Relaxed structures from a DFT study of SiH4 adsorbed on bare anatase TiO2(001)

They can include metastable forms and reference structures, such as a clean host or a free molecule. Learned potentials proposed many of the starting structures, and made any amorphous part.

A slab (H4O72SiTi36), relaxed in r2SCAN+rVV10 with the first 54 atoms held:
113
Lattice="11.3252 0 0 0 11.3252 0 0 0 25" pbc="T T F"
O 3.769 2.027 5
O 7.544 2.027 5
O 11.319 2.027 5
O 3.769 5.802 5
O 7.544 5.802 5
O 11.319 5.802 5
O 3.769 9.577 5
O 7.544 9.577 5
O 11.319 9.577 5
Ti 3.769 3.681 5.552
Ti 7.544 3.681 5.552
Ti 11.319 3.681 5.552
Ti 3.769 7.456 5.552
Ti 7.544 7.456 5.552
Ti 11.319 7.456 5.552
Ti 3.769 11.231 5.552
Ti 7.544 11.231 5.552
Ti 11.319 11.231 5.552
O 1.882 0.134 5.915
O 5.657 0.134 5.915
O 9.432 0.134 5.915
O 1.882 3.909 5.915
O 5.657 3.909 5.915
O 9.432 3.909 5.915
O 1.882 7.684 5.915
O 5.657 7.684 5.915
O 9.432 7.684 5.915
O 3.769 3.637 7.476
O 7.544 3.637 7.476
O 11.319 3.637 7.476
O 3.769 7.412 7.476
O 7.544 7.412 7.476
O 11.319 7.412 7.476
O 3.769 11.187 7.476
O 7.544 11.187 7.476
O 11.319 11.187 7.476
Ti 1.881 3.761 7.87
Ti 5.657 3.761 7.87
Ti 9.432 3.761 7.87
Ti 1.881 7.536 7.87
Ti 5.657 7.536 7.87
Ti 9.432 7.536 7.87
Ti 1.881 11.311 7.87
Ti 5.657 11.311 7.87
Ti 9.432 11.311 7.87
O 1.881 1.839 8.29
O 5.657 1.839 8.29
O 9.432 1.839 8.29
O 1.881 5.614 8.29
O 5.657 5.614 8.29
O 9.432 5.614 8.29
O 1.881 9.389 8.29
O 5.657 9.389 8.29
O 9.432 9.389 8.29
O 1.879 3.731 9.855
O 5.655 3.72 9.859
O 9.434 3.731 9.854
O 1.917 7.501 9.851
O 5.658 7.507 9.861
O 9.396 7.501 9.852
O 1.835 11.281 9.871
O 5.657 11.277 9.861
O 9.478 11.281 9.871
Ti 1.839 1.862 10.287
Ti 5.655 1.873 10.289
Ti 9.473 1.863 10.288
Ti 1.907 5.637 10.252
Ti 9.406 5.638 10.252
Ti 5.657 5.651 10.269
Ti 1.854 9.417 10.273
Ti 5.658 9.429 10.292
Ti 9.461 9.418 10.274
O 11.319 5.615 10.634
O 11.32 9.264 10.625
O 3.756 1.747 10.682
O 7.555 1.749 10.68
O 11.319 1.88 10.703
O 3.779 5.52 10.658
O 7.534 5.519 10.658
O 3.759 9.329 10.684
O 7.556 9.329 10.686
O 5.655 1.98 12.248
O 1.886 5.74 12.202
O 9.427 5.74 12.202
O 5.657 5.775 12.228
O 1.83 9.441 12.248
O 5.658 9.527 12.248
O 1.856 2.022 12.254
O 9.455 2.027 12.251
O 9.486 9.446 12.251
Ti 11.319 5.68 12.535
Ti 3.754 1.762 12.589
Ti 7.556 1.765 12.587
Ti 3.776 5.547 12.591
Ti 7.537 5.547 12.59
Ti 11.32 8.999 12.626
Ti 3.755 9.309 12.596
Ti 7.56 9.311 12.597
Ti 11.32 2.287 12.735
O 3.732 0.091 13.109
O 7.581 0.096 13.108
O 3.773 3.895 13.138
O 7.54 3.895 13.139
O 3.766 7.645 13.132
O 7.549 7.646 13.132
O 11.317 4.007 13.26
O 11.319 7.361 13.319
H 0.007 10.093 13.917
O 11.299 1.337 14.238
H 9.694 11.166 15.581
Si 10.943 0.631 15.677
H 0.743 11.111 16.133
H 10.737 1.728 16.659

A slab (H4O72SiTi36), relaxed in r2SCAN+rVV10 with the first 54 atoms held:
113
Lattice="11.3252 0 0 0 11.3252 0 0 0 25" pbc="T T F"
O 3.769 2.027 5
O 7.544 2.027 5
O 11.319 2.027 5
O 3.769 5.802 5
O 7.544 5.802 5
O 11.319 5.802 5
O 3.769 9.577 5
O 7.544 9.577 5
O 11.319 9.577 5
Ti 3.769 3.681 5.552
Ti 7.544 3.681 5.552
Ti 11.319 3.681 5.552
Ti 3.769 7.456 5.552
Ti 7.544 7.456 5.552
Ti 11.319 7.456 5.552
Ti 3.769 11.231 5.552
Ti 7.544 11.231 5.552
Ti 11.319 11.231 5.552
O 1.882 0.134 5.915
O 5.657 0.134 5.915
O 9.432 0.134 5.915
O 1.882 3.909 5.915
O 5.657 3.909 5.915
O 9.432 3.909 5.915
O 1.882 7.684 5.915
O 5.657 7.684 5.915
O 9.432 7.684 5.915
O 3.769 3.637 7.476
O 7.544 3.637 7.476
O 11.319 3.637 7.476
O 3.769 7.412 7.476
O 7.544 7.412 7.476
O 11.319 7.412 7.476
O 3.769 11.187 7.476
O 7.544 11.187 7.476
O 11.319 11.187 7.476
Ti 1.881 3.761 7.87
Ti 5.657 3.761 7.87
Ti 9.432 3.761 7.87
Ti 1.881 7.536 7.87
Ti 5.657 7.536 7.87
Ti 9.432 7.536 7.87
Ti 1.881 11.311 7.87
Ti 5.657 11.311 7.87
Ti 9.432 11.311 7.87
O 1.881 1.839 8.29
O 5.657 1.839 8.29
O 9.432 1.839 8.29
O 1.881 5.614 8.29
O 5.657 5.614 8.29
O 9.432 5.614 8.29
O 1.881 9.389 8.29
O 5.657 9.389 8.29
O 9.432 9.389 8.29
O 1.909 7.503 9.85
O 1.883 3.733 9.852
O 5.657 3.719 9.861
O 9.431 3.727 9.858
O 5.661 7.507 9.858
O 9.396 7.501 9.851
O 1.84 11.283 9.872
O 5.655 11.279 9.863
O 9.474 11.283 9.87
Ti 1.851 1.865 10.285
Ti 5.648 1.874 10.297
Ti 9.473 1.859 10.287
Ti 1.909 5.638 10.251
Ti 9.406 5.637 10.251
Ti 5.657 5.652 10.268
Ti 1.848 9.417 10.272
Ti 5.656 9.428 10.29
Ti 9.457 9.415 10.273
O 11.318 5.618 10.629
O 11.316 9.274 10.624
O 3.761 1.76 10.694
O 7.558 1.753 10.698
O 11.318 1.893 10.698
O 3.78 5.53 10.653
O 7.536 5.517 10.655
O 3.755 9.319 10.678
O 7.552 9.329 10.681
O 1.862 2.031 12.233
O 1.884 5.743 12.197
O 9.427 5.739 12.2
O 5.662 5.777 12.223
O 1.825 9.437 12.25
O 9.478 9.434 12.245
O 5.654 9.511 12.243
O 5.65 1.966 12.267
O 9.472 1.975 12.283
Ti 11.32 5.688 12.528
Ti 7.553 1.748 12.598
Ti 3.749 1.751 12.619
Ti 7.538 5.54 12.587
Ti 3.778 5.561 12.59
Ti 11.314 9.001 12.629
Ti 3.752 9.299 12.587
Ti 7.556 9.301 12.595
Ti 11.317 2.292 12.72
O 3.729 0.058 13.074
O 7.567 0.075 13.112
O 3.779 3.916 13.137
O 7.546 3.884 13.131
O 3.763 7.636 13.14
O 7.548 7.637 13.133
O 11.32 4.005 13.244
O 11.315 7.36 13.322
H 11.289 10.105 13.91
O 0.215 1.37 14.258
H 2.661 1.876 14.842
Si 1.44 1.134 15.315
H 1.792 11.031 15.454
H 1.071 1.71 16.629
